Relaxed structures: amorphous Si68B27Zr5 oxynitride with 59% N

A learned potential made each cell by melting and quenching, and DFT then relaxed it at 0 K.

A cell of the glass, with its volume free (B11N35O24Si28Zr2), relaxed in r2SCAN+rVV10:
100
Lattice="10.3012 0 0 0 10.3012 0 0 0 10.3012" pbc="T T T"
N 1.206 5.914 0.149
O 9.959 8.26 0.179
B 2.581 9.181 0.307
Si 7.794 3.594 0.398
B 6.119 5.626 0.425
N 6.595 7.011 0.416
N 3.977 9.577 0.387
N 9.97 0.876 0.467
N 4.726 2.197 0.76
Si 1.527 4.266 0.756
Si 0.67 7.31 1.005
N 3.186 4.127 1.05
O 8.544 4.662 1.427
N 2.046 8.299 1.412
B 5.929 1.642 1.498
N 7.17 2.428 1.609
B 3.888 2.967 1.622
N 5.221 5.551 1.582
B 10.048 0.856 1.897
B 3.931 5.047 1.968
Si 6.071 7.023 2.039
O 0.67 4.5 2.121
Si 4.464 9.627 2.051
N 5.813 0.361 2.189
O 10.003 6.923 2.281
O 8.161 9.202 2.309
Si 8.89 5.697 2.624
N 0.244 10.013 2.631
N 5.003 8.142 2.737
N 9.741 2.017 2.764
Si 1.756 9.282 2.825
O 3.967 2.812 2.972
N 7.491 6.587 3.032
N 3.158 10.264 2.979
Si 8.029 2.288 3.128
Si 6.991 9.866 3.189
N 3.363 5.203 3.309
B 0.549 4.373 3.478
Zr 9.51 8.718 3.841
N 9.668 5.035 4.035
N 7.616 0.88 4.072
Si 0.512 2.017 4.194
N 1.409 3.437 4.165
Zr 3.814 6.886 4.2
N 1.393 8.318 4.2
O 7.464 3.401 4.279
Si 3.143 3.626 4.283
O 7.044 8.728 4.466
Si 3.144 0.61 4.6
Si 7.008 7.06 4.589
O 1.504 0.829 4.734
O 5.594 6.319 4.772
O 3.625 2.063 5.122
O 9.629 2.073 5.282
Si 8.541 0.854 5.487
N 3.606 9.442 5.511
Si 2.111 8.528 5.743
Si 9.371 5.366 5.753
N 8.103 6.616 5.848
N 9.407 9.781 5.791
Si 7.286 3.28 5.915
N 3.287 4.435 5.931
O 2.748 7.032 5.976
O 0.518 5.927 6.227
O 5.878 0.121 6.367
N 5.72 2.873 6.47
N 8.643 4.08 6.704
O 5.885 7.9 6.702
Si 4.879 9.185 6.652
Si 2.002 5.359 6.807
N 7.856 1.713 6.877
Si 4.128 3.427 7.037
O 1.376 9.249 6.978
Si 7.052 6.88 7.24
Si 0.059 10.186 7.17
Si 6.18 1.411 7.276
O 1.194 3.986 7.48
O 6.287 5.51 7.606
N 0.245 1.617 7.761
Si 9.12 2.71 7.755
N 3.187 2.25 8.143
O 4.279 9.224 8.147
N 2.617 6.052 8.228
Si 1.553 2.659 8.34
O 9.578 9.666 8.485
N 4.791 3.953 8.577
O 7.732 7.442 8.581
B 5.962 4.691 8.656
N 5.589 1.183 8.854
B 1.909 6.09 9.284
Si 4.488 2.451 9.363
Si 5.086 9.881 9.396
N 8.848 2.862 9.496
O 6.53 9.175 9.646
B 7.008 7.887 9.673
O 1.689 9.704 9.714
N 6.698 4.596 9.906
Si 0.03 9.724 9.905
N 1.046 2.945 10.038
B 10.059 2.192 10.088

A cell of the glass, with its volume free (B11N35O24Si28Zr2), relaxed in r2SCAN+rVV10:
100
Lattice="10.3834 0 0 0 10.3834 0 0 0 10.3834" pbc="T T T"
N 7.047 1.326 0.188
O 3.752 3.823 0.295
O 9.625 1.044 0.391
O 10.122 5.439 0.529
B 2.87 2.721 0.555
Si 8.275 0.185 0.678
Si 6.968 2.957 0.685
O 8.402 3.696 0.79
Si 4.709 8.82 0.756
N 4.992 0.109 0.932
O 1.267 10.121 0.907
N 1.843 7.487 1.486
N 3.386 2.176 1.798
B 10.231 5.322 1.893
O 4.76 7.674 1.956
N 6.097 3.456 2.065
Si 1.73 9.119 2.122
Si 4.108 0.713 2.313
Si 4.386 3.545 2.302
Si 2.382 6.138 2.414
N 8.097 10.048 2.35
N 3.699 5.106 2.519
N 7.417 7.414 2.469
O 3.159 9.775 2.562
N 1.018 5.136 2.676
B 8.295 6.469 2.729
B 7.367 8.933 2.831
O 7.802 2.109 2.938
N 9.167 5.485 2.958
B 6.981 3.144 3.217
Si 5.76 7.358 3.214
B 8.265 0.872 3.511
N 0.933 8.877 3.663
N 9.78 1.008 3.839
N 6.235 8.895 3.752
N 4.825 0.974 3.872
O 2.814 6.881 3.854
N 4.45 3.395 4.04
Si 0.111 5.225 4.186
Si 3.99 5.059 4.259
N 5.483 6.091 4.349
O 7.177 3.872 4.395
Si 0.213 10.079 4.629
B 4.575 2.157 4.71
Si 1.649 7.662 4.721
Si 5.851 10.236 4.722
N 7.418 0.547 4.86
Si 0.021 2.016 5.081
N 0.272 3.755 5.185
N 0.566 6.448 5.22
Si 6.623 5.146 5.294
N 1.173 0.793 5.588
N 3.096 4.699 5.751
O 9.522 9.51 5.773
N 2.323 8.227 6.136
Si 8.407 0.278 6.2
N 4.531 2.165 6.208
N 7.962 5.595 6.237
N 5.056 9.841 6.192
O 9.231 1.822 6.297
Si 1.611 4.087 6.371
O 5.663 4.587 6.481
Si 4.283 3.794 6.689
Si 3.655 8.981 6.83
Zr 8.61 3.653 7.176
Si 4.596 0.788 7.261
Si 1.659 0.883 7.261
N 1.692 2.597 7.296
Zr 1.048 6.931 7.402
N 3.097 0.058 7.617
Si 8.124 6.595 7.626
O 7.192 2.451 7.716
O 9.564 7.237 7.7
N 7.778 0.06 7.779
N 1.235 4.931 7.839
O 4.316 7.847 7.838
N 7.148 7.928 8.034
B 6.948 1.199 8.223
O 3.864 3.958 8.238
O 0.698 0.511 8.598
B 7.748 9.213 8.604
N 5.56 0.891 8.735
Si 1.098 3.371 8.705
Si 5.64 7.525 8.727
N 9.793 3.405 8.89
N 7.971 5.301 8.916
O 1.242 7.902 9.118
N 5.483 5.863 9.185
B 6.591 4.989 9.314
Si 4.051 4.95 9.497
O 6.252 3.767 9.831
O 2.918 6.045 9.866
O 8.156 9.348 9.923
Si 9.13 4.499 9.982
N 1.699 2.43 10.15
O 5.826 8.335 10.104
B 5.728 0.75 10.184
Si 0.748 0.879 10.209
Si 2.291 7.512 10.223
O 3.383 8.685 10.251

A cell of the glass, with its volume free (B11N35O24Si28Zr2), relaxed in r2SCAN+rVV10:
100
Lattice="10.6535 0 0 0 10.6535 0 0 0 10.6535" pbc="T T T"
B 9.042 6.133 0.113
N 6.126 7.999 0.105
N 10.411 5.749 0.212
N 4.987 10.162 0.209
Si 4.673 7.185 0.373
Si 1.302 9.312 0.351
Si 0.743 4.419 0.535
O 3.893 1.918 0.553
N 10.123 3.169 0.788
N 7.802 5.819 0.794
Zr 3.795 3.866 0.931
N 1.057 7.708 0.922
O 5.093 5.807 1.09
O 6.268 3.268 1.25
O 2.076 5.303 1.404
N 3.633 8.021 1.37
Si 3.845 9.733 1.444
N 2.2 10.357 1.358
Si 2.306 6.965 1.824
Zr 6.61 4.881 2.361
B 1.763 0.492 2.491
Si 9.67 3.122 2.456
O 2.304 1.769 2.781
O 4.338 10.31 2.875
B 8.487 0.556 2.971
N 7.712 10.183 2.968
O 0.395 3.756 3.147
N 4.552 4.422 3.079
N 9.453 1.518 3.171
N 8.435 4.034 3.165
O 0.829 10.589 3.363
N 2.665 6.752 3.463
Si 3.531 5.334 3.998
Si 2.554 2.302 4.336
O 6.83 7.9 4.34
Si 10.565 0.899 4.364
Si 7.08 9.535 4.376
B 8.588 4.514 4.497
B 1.717 7.034 4.498
Si 4.347 10.577 4.463
Si 0.574 4.381 4.666
O 7.595 5.511 4.753
N 0.709 6.051 4.781
O 3.826 1.438 4.852
N 2.431 4.02 4.865
O 5.853 10.412 4.949
O 9.386 7.501 4.97
N 1.094 1.903 5.094
B 0.02 7.24 5.241
O 3.475 9.432 5.169
Si 7.858 7.057 5.309
N 1.2 8.157 5.321
N 9.68 4.167 5.49
O 3.746 5.98 5.525
O 8.102 9.533 5.623
N 10.025 0.525 5.997
Si 2.338 9.051 6.251
Si 3.004 4.889 6.486
Si 0.887 1.116 6.609
Si 8.777 10.332 6.814
N 7.705 7.101 7.009
N 1.942 10.501 7.068
Si 9.487 4.592 7.198
O 7.579 0.607 7.45
O 7.864 4.678 7.392
O 2.951 8.031 7.381
O 4.235 4.624 7.496
N 1.603 4.915 7.476
N 10.136 6.239 7.487
B 7.251 5.878 7.684
N 1.653 1.997 7.884
B 2.537 0.812 8.027
B 0.776 6.055 8.026
Si 9.06 7.543 8.05
N 9.392 9.269 8.065
N 10.174 3.598 8.5
Si 1.283 3.516 8.583
O 3.645 0.713 8.774
N 6.354 6.013 8.788
Si 4.787 5.348 8.866
Si 2.661 7.736 8.941
Si 7.378 0.809 9.065
N 1.167 6.904 9.137
N 9.031 1.15 9.554
N 6.051 1.68 9.555
N 3.873 6.694 9.555
N 8.708 7.158 9.682
O 2.313 9.136 9.713
Si 9.178 10.042 9.679
O 7.873 3.515 9.831
Si 9.344 2.808 9.852
N 4.928 4.047 9.889
N 7.432 9.965 9.94
Si 4.579 0.983 10.089
N 1.883 3.772 10.138
Si 7.117 6.765 10.166
Si 6.339 3.207 10.251
B 0.623 6.844 10.466
B 6.227 9.4 10.53
O 10.447 9.79 10.64

A cell of the glass, with its volume free (B11N35O24Si28Zr2), relaxed in r2SCAN+rVV10:
100
Lattice="10.6498 0 0 0 10.6498 0 0 0 10.6498" pbc="T T T"
O 2.992 2.722 0.132
Si 1.497 1.981 0.293
Si 7.751 8.191 0.522
O 8.539 1.765 0.684
O 5.278 2.895 0.827
O 7.871 6.627 0.807
Si 9.408 3.222 0.918
N 3.735 6.563 0.929
O 10.343 10.172 0.919
B 3.91 3.169 1.035
O 2.119 9.096 1.055
N 0.343 2.938 1.421
Si 5.944 9.497 1.494
N 8.119 4.032 1.672
Si 3.196 8.045 1.652
N 1.771 1.103 1.804
Si 1.17 10.183 1.838
O 5.712 0.382 1.933
Si 6.467 3.474 1.861
Si 7.614 5.615 2.042
O 4.602 8.8 2.018
N 5.987 5.116 2.07
N 3.551 3.982 2.23
Si 4.352 5.523 2.231
N 7.458 8.835 2.252
B 1.095 2.247 2.455
Zr 9.149 10.301 2.842
O 2.566 7.692 3.109
N 6.596 2.432 3.202
Si 5.448 1.184 3.318
N 0.496 9.911 3.355
N 8.211 6.312 3.47
O 1.447 2.792 3.654
Si 3.021 3.244 3.705
N 3.93 1.767 3.826
N 4.326 6.259 3.816
Si 7.829 7.946 3.843
B 3.551 7.446 4.059
N 9.282 8.707 4.173
O 8.202 0.616 4.27
B 0.048 8.948 4.356
O 8.575 3.903 4.525
Si 7.109 3.192 4.704
N 5.557 0.086 4.843
Si 8.911 5.477 4.833
O 3.167 4.255 4.988
N 6.542 8.035 5.032
Si 4.564 5.165 5.138
N 3.746 8.429 5.1
N 5.701 3.943 5.221
O 10.454 5.907 5.175
Si 3.987 1.009 5.347
N 0.871 8.445 5.453
O 2.675 0.12 5.615
Si 7.233 0.604 5.578
Si 5.277 9.076 5.57
Si 2.378 9.166 5.867
N 6.964 2.166 6.076
N 8.075 6 6.176
Si 6.613 6.844 6.315
Si 0.428 6.954 6.294
B 5.595 2.917 6.424
O 4.435 1.986 6.513
N 5.073 6.072 6.544
O 7.74 10.178 6.636
O 1.854 6.397 6.892
N 5.264 9.352 7.288
B 8.577 6.476 7.524
O 2.543 9.062 7.491
N 9.927 7.182 7.593
N 5.573 3.607 7.817
N 7.229 7.422 7.871
Si 4.938 5.163 8.049
B 2.118 5.537 7.981
Si 3.917 9.216 8.302
N 1.145 4.63 8.41
Zr 7.291 9.471 8.424
B 6.403 2.829 8.638
N 8.163 5.54 8.7
N 3.404 5.596 8.689
B 6.988 6.3 8.862
N 6.233 1.334 9.135
O 3.97 0.055 9.187
N 8.802 0.192 9.238
B 5.035 0.749 9.182
N 7.685 3.095 9.175
Si 10.226 7.813 9.159
O 0.355 9.211 9.205
B 8.479 4.272 9.272
N 5.711 5.966 9.413
O 3.917 8.175 9.539
Si 0.219 5.091 9.6
N 0.822 1.232 9.677
Si 7.969 1.513 9.794
Si 10.429 10.634 9.827
Si 4.16 6.587 9.879
O 8.781 8.274 9.881
N 9.637 4.102 10.119
O 0.2 6.642 10.132
N 6.484 9.157 10.57

A cell of the glass, with its volume free (B12N36O26Si29Zr2), relaxed in r2SCAN+rVV10:
105
Lattice="10.727 0 0 0 10.727 0 0 0 10.727" pbc="T T T"
Si 8.33 2.096 0.039
B 0.46 2.493 0.011
Si 5.161 6.754 0.05
N 9.785 2.936 0.184
Si 4.344 10.38 0.502
B 4.845 2.315 0.603
N 7.239 9.893 0.684
O 2.766 10.639 0.69
Si 9.434 4.473 0.904
B 7.11 8.468 0.949
N 5.086 1.04 1.168
N 1.256 2.2 1.201
N 5.497 3.546 1.368
O 4.859 9.067 1.354
N 2.883 4.388 1.511
O 0.368 10.462 1.467
N 7.694 1.768 1.599
O 9.807 8.608 1.578
Si 6.659 0.431 1.701
Si 1.679 0.662 1.703
N 4.827 6.427 1.709
N 7.991 4.526 1.977
N 0.051 4.555 1.995
Si 1.562 3.634 2.123
N 7.604 7.676 2.081
Si 4.282 4.767 2.242
B 0.021 9.368 2.168
Si 6.994 3.151 2.349
B 9.04 7.754 2.285
Si 4.514 7.942 2.51
O 2.997 8.446 2.673
Si 7.854 6.041 2.795
O 1.393 6.577 2.853
N 9.426 6.65 3.104
Si 0.084 5.721 3.224
O 6.295 10.722 3.21
N 1.94 0.682 3.462
N 0.555 9.06 3.504
Si 1.797 7.921 3.587
N 1.771 3.189 3.858
N 4.535 4.592 3.908
N 6.644 2.628 3.987
N 5.148 7.994 4.111
B 2.236 1.903 4.204
N 7.083 5.752 4.245
Si 0.827 10.466 4.425
Si 6.3 0.98 4.497
O 10.031 0.343 4.613
O 0.367 5.215 4.755
Si 6.292 7.018 4.968
B 4.058 5.109 5.095
N 2.412 7.703 5.156
Si 1.445 4.097 5.33
Zr 6.541 4.151 5.405
N 7.398 0.122 5.497
O 2.75 1.76 5.524
Si 4.093 7.644 5.454
N 5.081 0.873 5.818
Si 9.023 10.698 5.83
N 4.966 6.176 5.875
N 2.973 4.685 5.992
O 7.153 7.928 5.974
O 8.406 4.13 6.139
N 1.303 10.158 6.077
B 3.835 1.428 6.339
N 0.521 3.281 6.545
Si 2.318 8.804 6.48
O 3.962 8.768 6.682
N 9.38 9.233 6.766
Si 6.383 0.296 6.874
O 9.318 1.116 6.96
Si 9.773 4.003 7.073
B 3.621 4.647 7.321
Si 7.89 8.446 7.336
O 6.819 1.778 7.526
Si 0.204 9.588 7.453
O 4.693 3.726 7.58
Zr 1.342 1.673 7.737
N 3.531 1.622 7.769
O 10.201 5.427 7.792
N 1.398 8.384 7.817
N 6.896 9.76 8
Si 8.354 1.726 8.126
O 9.132 3.121 8.307
O 3.239 5.37 8.394
N 8.073 7.076 8.377
O 0.391 0.056 8.509
B 4.3 2.607 8.49
Si 9.563 6.384 8.919
B 1.014 7.575 8.908
O 10.417 7.732 9.236
B 2.967 6.339 9.288
O 1.02 2.452 9.495
N 8.078 0.86 9.603
O 1.659 6.603 9.574
Si 6.834 10.277 9.704
Si 7.396 6.435 9.834
O 5.138 10.325 9.783
N 4.656 2.79 9.916
N 5.963 5.481 9.907
O 3.876 7.162 9.886
O 7.343 3.273 10.151
Si 5.894 3.905 10.362
N 8.922 5.7 10.382
N 6.557 7.744 10.553

A cell of the glass, with its volume free (B11N35O24Si28Zr2), relaxed in r2SCAN+rVV10:
100
Lattice="10.4004 0 0 0 10.4004 0 0 0 10.4004" pbc="T T T"
O 8.588 9.61 0.064
N 5.149 4.983 0.24
N 9.341 5.615 0.24
B 1.45 3.537 0.4
B 5.8 3.733 0.426
N 2.35 4.464 0.399
O 0.866 7.39 0.525
O 0.505 2.654 0.562
N 2.952 9.001 0.646
Si 8.269 0.676 0.701
Si 2.741 0.268 0.885
N 6.995 3.719 1.188
Si 7.979 5.167 1.164
O 6.779 0.537 1.286
N 4.272 0.906 1.254
B 5.327 6.049 1.293
Si 10.309 6.427 1.406
N 6.731 6.411 1.673
O 1.443 0.544 1.764
N 3.942 6.502 1.776
Si 2.63 5.215 1.899
Si 3.744 8.192 1.922
O 5.245 8.854 1.916
Si 0.358 1.714 1.951
Si 5.465 0.073 2.069
N 9.18 1.141 2.063
B 7.711 3.387 2.407
O 9.238 7.255 2.361
N 8.829 4.321 2.451
N 0.936 5.493 2.494
Si 7.691 7.279 2.924
O 3.27 4.144 2.953
O 2.867 8.753 3.175
N 0.775 2.663 3.3
Si 10.326 4.24 3.295
B 8.46 1.388 3.397
N 7.465 2.427 3.408
N 7.578 8.878 3.656
O 0.264 9.714 3.726
N 5.231 0.297 3.767
Si 1.868 9.604 4.116
N 2.546 0.857 4.291
B 4 1.217 4.259
N 7.501 6.276 4.303
B 1.471 2.014 4.439
Si 4.009 4.067 4.389
O 5.12 5.239 4.36
Si 9.123 9.482 4.373
N 8.55 0.677 4.641
O 5.273 7.923 4.563
Si 6.076 9.356 4.554
N 4.566 2.482 4.679
N 9.702 4.343 4.895
Si 5.924 6.498 4.961
Zr 6.612 1.782 5.152
Si 8.33 5.246 5.335
O 1.847 8.572 5.412
O 9.567 8.312 5.495
O 3.023 4.627 5.559
N 1.14 2.462 5.758
O 7.071 4.191 5.953
N 6.086 10.178 6.026
Si 10.34 3.635 6.317
Si 0.581 8.095 6.333
O 8.834 5.939 6.683
N 6.097 6.387 6.651
B 6.304 4.97 6.85
B 1.88 1.939 6.906
Si 2.552 4.381 7.071
N 0.889 4.924 7.162
N 1.051 6.456 7.234
N 1.611 0.722 7.528
O 2.764 2.83 7.521
N 6.967 1.623 7.597
N 9.423 3.052 7.588
Si 6.21 10.311 7.662
Si 0.417 9.87 7.756
N 9.21 0.064 7.914
N 5.66 4.339 7.96
B 2.281 6.583 8.093
Si 8.718 1.687 8.196
N 3.19 5.48 8.179
Si 6.483 7.23 8.163
N 6.976 8.881 8.285
Si 6.108 2.814 8.424
Zr 9.525 5.914 8.539
O 5.015 0.294 8.733
O 9.565 7.942 8.671
O 2.437 7.695 8.802
B 1.919 0.505 8.918
O 7.537 6.247 8.88
Si 8.553 9.169 8.898
Si 4.664 5.442 9.049
O 5.109 7.013 9.012
N 1.052 9.814 9.371
N 2.763 1.174 9.81
O 8.401 1.724 9.836
N 5.456 2.6 9.917
Si 4.455 1.253 9.966
Si 1.735 8.435 10.059
